Relaxed structures from a DFT study of one impact of a neutral 35 eV Ar atom on Si(100)-(2×1), with one Cl on each dimer atom; incident along the normal, aimed at a point 0.1 Å from the highest atom, on a line that passes 0.10 Å from Cl 1.9 Å above the top and 0.67 Å from Si at the top

They can include metastable forms, forms that only their symmetry keeps from distorting, and reference structures, such as a clean host or a free molecule. Many lattices were held, and may come from another functional. Learned potentials proposed many of the starting structures, and made any amorphous part.

A slab after an impact (16 Cl, 32 H and 144 Si atoms), relaxed in r2SCAN with the first 64 atoms held:
192
Lattice="10.8715 10.8715 0 -10.8715 10.8715 0 0 0 27.6" pbc="T T F"
H 0.805 0.805 2.004
H 1.913 1.913 2.004
H -1.914 3.522 2
H 3.523 3.523 2.004
H -0.804 4.632 2
H 4.63 4.63 2.004
H -4.63 6.241 2.004
H 0.804 6.24 2
H 6.241 6.241 2.004
H -3.523 7.348 2.004
H 1.914 7.35 2
H 7.348 7.348 2.004
H -7.35 8.958 2
H -1.913 8.959 2.004
H 3.522 8.958 2
H 8.959 8.959 2.004
H -6.24 10.068 2
H -0.805 10.066 2.004
H 4.632 10.068 2
H 10.066 10.066 2.004
H -4.632 11.675 2
H 0.805 11.677 2.004
H 6.24 11.675 2
H -3.522 12.786 2
H 1.913 12.784 2.004
H 7.35 12.786 2
H -1.914 14.393 2
H 3.523 14.395 2.004
H -0.804 15.503 2
H 4.63 15.502 2.004
H 0.804 17.111 2
H 1.914 18.221 2
Si 0 0 2.927
Si -2.718 2.718 2.927
Si 2.718 2.718 2.927
Si -5.436 5.436 2.927
Si 0 5.436 2.927
Si 5.436 5.436 2.927
Si -8.154 8.154 2.927
Si -2.718 8.154 2.927
Si 2.718 8.154 2.927
Si 8.154 8.154 2.927
Si -5.436 10.872 2.927
Si 0 10.872 2.927
Si 5.436 10.872 2.927
Si -2.718 13.589 2.927
Si 2.718 13.589 2.927
Si 0 16.307 2.927
Si -1.359 1.359 4.286
Si -4.077 4.077 4.286
Si 1.359 4.077 4.286
Si -6.795 6.795 4.286
Si -1.359 6.795 4.286
Si 4.077 6.795 4.286
Si -9.513 9.513 4.286
Si -4.077 9.513 4.286
Si 1.359 9.513 4.286
Si 6.795 9.513 4.286
Si -6.795 12.231 4.286
Si -1.359 12.231 4.286
Si 4.077 12.231 4.286
Si -4.077 14.948 4.286
Si 1.359 14.948 4.286
Si -1.359 17.666 4.286
Si -2.71 5.438 5.64
Si 2.684 5.437 5.558
Si 0.008 8.153 5.635
Si -8.166 10.897 5.648
Si 2.72 10.882 5.61
Si 8.152 10.874 5.642
Si -5.415 13.574 5.629
Si -0.001 13.594 5.646
Si 5.433 13.594 5.624
Si -2.688 16.285 5.618
Si -0.002 19.029 5.627
Si -0.002 2.732 5.674
Si 5.466 8.117 5.658
Si -5.447 8.155 5.653
Si -2.722 10.864 5.66
Si 2.702 16.317 5.652
Si 4.191 9.628 6.916
Si 1.379 1.388 7.048
Si -1.342 4.135 7.037
Si -4.09 6.764 6.993
Si -1.38 9.448 6.993
Si -6.832 9.521 6.997
Si -4.102 12.221 7.013
Si 1.372 12.219 6.977
Si 6.819 12.286 6.981
Si -1.373 14.936 7.013
Si 4.064 14.928 6.982
Si -3.971 17.657 6.988
Si 1.327 17.684 7.008
Si -1.324 20.399 6.989
Si 1.35 6.826 7.08
Si -6.793 14.865 7.054
Si 3.71 6.283 7.485
Si 2.857 8.345 8.287
Si -0.05 10.875 8.293
Si 5.477 10.954 8.345
Si 5.406 16.279 8.348
Si -2.639 19.017 8.348
Si 0.009 0.012 8.362
Si -2.742 2.787 8.353
Si -2.751 8.107 8.378
Si -5.499 10.889 8.36
Si 2.736 13.549 8.354
Si -2.727 13.556 8.372
Si -5.181 16.235 8.394
Si -0.039 16.322 8.363
Si 2.654 19.071 8.374
Si 2.702 2.75 8.475
Si -0.024 5.493 8.463
Si 1.651 9.91 9.52
Si -1.342 1.436 9.629
Si -4.136 9.488 9.64
Si 6.875 9.57 9.604
Si 1.337 14.92 9.624
Si 4.025 17.663 9.634
Si 4.208 6.794 9.7
Si -1.382 12.165 9.676
Si 1.439 4.258 9.807
Si -1.564 6.675 9.84
Si -6.826 12.202 9.814
Si 4.11 12.246 9.787
Si 6.691 14.902 9.774
Si -1.371 17.647 9.811
Si 1.314 20.415 9.817
Si -4.004 14.83 9.87
Cl 1.179 8.162 10.868
Si 5.56 8.211 10.94
Si -0.033 2.827 10.954
Si -5.519 8.162 10.975
Si -2.703 10.73 10.985
Si 8.181 10.937 10.952
Si -0.001 13.539 10.954
Si 2.67 16.292 10.953
Si -2.913 5.342 11.213
Si 2.981 5.529 11.154
Si -8.239 10.931 11.228
Si 2.837 10.905 11.247
Si -5.401 13.46 11.202
Si 5.406 13.569 11.216
Si -2.709 16.274 11.226
Si -0.039 19.031 11.199
Si -0.59 7.39 11.854
Si 3.996 9.164 12.413
Si -6.843 9.456 12.441
Si 9.427 9.613 12.439
Si -3.991 12.045 12.438
Si 1.276 12.229 12.435
Si -1.301 14.809 12.447
Si 3.944 14.981 12.435
Si 1.361 17.573 12.434
Si 1.22 1.553 12.466
Si -1.364 4.057 12.452
Si 6.729 6.832 12.456
Si -4.264 6.851 12.476
Si 6.784 12.091 12.458
Si -6.73 14.889 12.49
Si -1.576 9.419 12.611
Si 2.874 7.008 13.095
Si 0.418 5.498 13.3
Si 2.069 3.523 13.519
Si 4.902 5.88 13.641
Si 7.636 8.641 13.636
Si 5.798 10.212 13.611
Si -2.2 12.979 13.646
Si 3.133 18.508 13.648
Si -0.533 0.546 13.656
Si -5.086 10.377 13.679
Si -0.492 11.243 13.661
Si 8.597 13.082 13.662
Si 2.167 14.045 13.651
Si 0.472 15.762 13.652
Si 4.819 16.784 13.66
Si -3.446 8.643 13.793
Cl -0.175 6.012 15.215
Cl -5.659 11.04 15.545
Cl -0.001 0.06 15.588
Cl 2.264 3.279 15.564
Cl 5.409 5.644 15.63
Cl 8.186 8.225 15.58
Cl 5.328 10.735 15.555
Cl 0.068 10.798 15.593
Cl -2.694 13.478 15.583
Cl 2.684 13.568 15.586
Cl 8.118 13.582 15.604
Cl -0.041 16.247 15.587
Cl 5.321 16.285 15.593
Cl 2.631 19 15.585
Cl -3.053 8.202 15.765
